Relaxed crystal structures

SrCo2GeO6 (I4mm), relaxed in r2SCAN+U:
{"group": "I4mm", "cell": {"a": 3.614, "c": 19.904}, "sites": [["Sr", "2a", 0, 0, 0], ["Co", "2a", 0, 0, 0.211], ["Co", "2a", 0, 0, 0.6312], ["Ge", "2a", 0, 0, 0.3857], ["O", "2a", 0, 0, 0.298], ["O", "2a", 0, 0, 0.5426], ["O", "4b", 0, 0.5, 0.1697], ["O", "4b", 0, 0.5, 0.4137]]}

SrCo2GeO6 (Cmcm), relaxed in r2SCAN+U:
{"group": "Cmcm", "cell": {"a": 8.457, "b": 4.921, "c": 11.681}, "sites": [["Sr", "4c", 0, 0.6468, 0.25], ["Ge", "4a", 0, 0, 0], ["Co", "8e", 0.3325, 0, 0], ["O", "8f", 0, 0.3317, 0.0845], ["O", "16h", 0.1645, 0.8334, 0.0854]]}

SrCo2GeO6 (C2/m), relaxed in r2SCAN+U:
{"group": "C2/m", "cell": {"a": 4.922, "b": 8.458, "c": 6.021, "beta": 103.92}, "sites": [["Sr", "2d", 0, 0.5, 0.5], ["Ge", "2a", 0, 0, 0], ["Co", "4g", 0, 0.3325, 0], ["O", "4i", 0.7181, 0, 0.1688], ["O", "8j", 0.2168, 0.1645, 0.1706]]}

SrCo2GeO6 (P-1), relaxed in r2SCAN+U:
{"group": "P-1", "cell": {"a": 4.808, "b": 7.405, "c": 8.324, "alpha": 72.97, "beta": 73.85, "gamma": 108.23}, "sites": [["Sr", "2i", 0.1008, 0.7622, 0.5878], ["Co", "2i", 0.2093, 0.4075, -0.0113], ["Co", "2i", 0.3922, 0.7962, 0.005], ["Ge", "2i", 0.8433, 0.8964, 0.2259], ["O", "2i", 0.6985, 0.84, 0.4586], ["O", "2i", 0.5415, 0.9273, 0.1524], ["O", "2i", 0.7767, 0.33, 0.1316], ["O", "2i", 0.954, 0.7109, 0.1661], ["O", "2i", 0.1797, 0.1436, 0.1407], ["O", "2i", 0.3567, 0.5313, 0.1373]]}

SrCo2GeO6 (Pnma), relaxed in r2SCAN+U:
{"group": "Pnma", "cell": {"a": 9.11, "b": 8.55, "c": 10.602}, "sites": [["Sr", "8d", 0.76, 0.5562, 0.6647], ["Ge", "4c", 0.4122, 0.25, 0.0989], ["Co", "8d", 0.4217, 0.5862, 0.0974], ["Ge", "4c", 0.4379, 0.25, 0.6226], ["Co", "8d", 0.4421, 0.5853, 0.6044], ["O", "4c", 0.2048, 0.25, 0.1438], ["O", "8d", 0.1968, 0.5855, 0.1376], ["O", "4c", 0.11, 0.25, 0.4802], ["O", "8d", 0.1079, 0.5856, 0.4838], ["O", "4c", 0.5257, 0.25, 0.7861], ["O", "8d", 0.5297, 0.587, 0.7893], ["O", "4c", 0.4254, 0.25, 0.4294], ["O", "8d", 0.4305, 0.5855, 0.4288]]}

SrCo2GeO6 (P21/c), relaxed in r2SCAN+U:
{"group": "P2_1/n", "cell": {"a": 10.17, "b": 9.019, "c": 5.543, "beta": 104.12}, "sites": [["Sr", "4e", -0.0004, 0.3189, 0.2438], ["Co", "4e", 0.0065, 0.9099, 0.2643], ["Ge", "4e", 0.2814, 0.0957, 0.2102], ["Co", "4e", 0.7189, 0.1079, 0.2905], ["O", "4e", 0.1024, 0.0784, 0.1314], ["O", "4e", 0.8981, 0.0793, 0.3798], ["O", "4e", 0.3424, 0.2724, 0.3111], ["O", "4e", 0.6119, 0.2656, 0.1989], ["O", "4e", 0.3538, 0.0303, 0.9734], ["O", "4e", 0.6424, 0.0147, 0.5311]]}

SrCo2GeO6 (C2/c), relaxed in r2SCAN+U:
{"group": "C2/c", "cell": {"a": 8.507, "b": 4.892, "c": 11.945, "beta": 102.04}, "sites": [["Sr", "4e", 0, 0.5737, 0.25], ["Ge", "4c", 0.25, 0.25, 0], ["Co", "8f", 0.5837, 0.2514, 0], ["O", "8f", 0.2759, 0.92, 0.0854], ["O", "8f", 0.4403, 0.4135, 0.0854], ["O", "8f", 0.1086, 0.4157, 0.0844]]}

SrCo2GeO6 (Ama2), relaxed in r2SCAN+U:
{"group": "Ama2", "cell": {"a": 11.678, "b": 4.892, "c": 8.507}, "sites": [["Sr", "4b", 0.25, 0.1758, 0.176], ["Ge", "4a", 0, 0, 0.9983], ["Co", "4a", 0, 0, 0.3338], ["Co", "4a", 0, 0, 0.6663], ["O", "8c", 0.0854, 0.33, 0.0008], ["O", "8c", 0.0853, 0.8363, 0.1656], ["O", "8c", 0.0846, 0.8344, 0.8341]]}

SrCo2GeO6 (R-3), relaxed in r2SCAN+U:
{"group": "R-3", "cell": {"a": 4.9, "c": 17.618}, "sites": [["Sr", "3b", 0, 0, 0.5], ["Ge", "3a", 0, 0, 0], ["Co", "6c", 0, 0, 0.3307], ["O", "18f", 0.3281, -0.0059, 0.0564]]}

SrCo2GeO6 (P-31m), no spin, relaxed in r2SCAN+U:
{"group": "P-31m", "cell": {"a": 4.875, "c": 6.02}, "sites": [["Sr", "1b", 0, 0, 0.5], ["Ge", "1a", 0, 0, 0], ["Co", "2c", "1/3", "2/3", 0], ["O", "6k", 0.33, 0, 0.1677]]}

SrCo2GeO6 (P63/m), relaxed in r2SCAN+U:
{"group": "P6_3/m", "cell": {"a": 4.899, "c": 11.736}, "sites": [["Sr", "2c", "1/3", "2/3", 0.25], ["Ge", "2b", 0, 0, 0], ["Co", "4f", "1/3", "2/3", -0.0041], ["O", "12i", 0.3279, -0.0062, 0.0846]]}

BaCo2GeO6 (P63/m), no spin, relaxed in r2SCAN+U:
{"group": "P6_3/m", "cell": {"a": 4.915, "c": 12.458}, "sites": [["Ba", "2c", "1/3", "2/3", 0.25], ["Ge", "2b", 0, 0, 0], ["Co", "4f", "1/3", "2/3", -0.0025], ["O", "12i", 0.3295, -0.0023, 0.0794]]}

BaCo2GeO6 (P-1), no spin, relaxed in r2SCAN+U:
{"group": "P-1", "cell": {"a": 4.846, "b": 7.422, "c": 8.61, "alpha": 74.13, "beta": 74.52, "gamma": 108.4}, "sites": [["Ba", "2i", 0.095, 0.7437, 0.5867], ["Co", "2i", 0.2062, 0.4056, -0.008], ["Co", "2i", 0.3953, 0.7973, 0.0031], ["Ge", "2i", 0.8537, 0.9029, 0.2149], ["O", "2i", 0.7113, 0.8414, 0.4387], ["O", "2i", 0.5536, 0.9332, 0.1429], ["O", "2i", 0.78, 0.3357, 0.1255], ["O", "2i", 0.9645, 0.7172, 0.1559], ["O", "2i", 0.1837, 0.1464, 0.1369], ["O", "2i", 0.3695, 0.539, 0.1284]]}

SrCo2GeO6 (R-3c), relaxed in r2SCAN+U:
{"group": "R-3c", "cell": {"a": 4.899, "c": 35.209}, "sites": [["Sr", "6a", 0, 0, 0.25], ["Ge", "6b", 0, 0, 0], ["Co", "12c", 0, 0, 0.3347], ["O", "36f", 0.3341, 0.0062, 0.0282]]}

SrCo2GeO6 (P63/m), relaxed in r2SCAN:
{"group": "P6_3/m", "cell": {"a": 4.9, "c": 11.716}, "sites": [["Sr", "2c", "1/3", "2/3", 0.25], ["Ge", "2b", 0, 0, 0], ["Co", "4f", "1/3", "2/3", -0.0038], ["O", "12i", 0.3289, -0.0057, 0.0844]]}
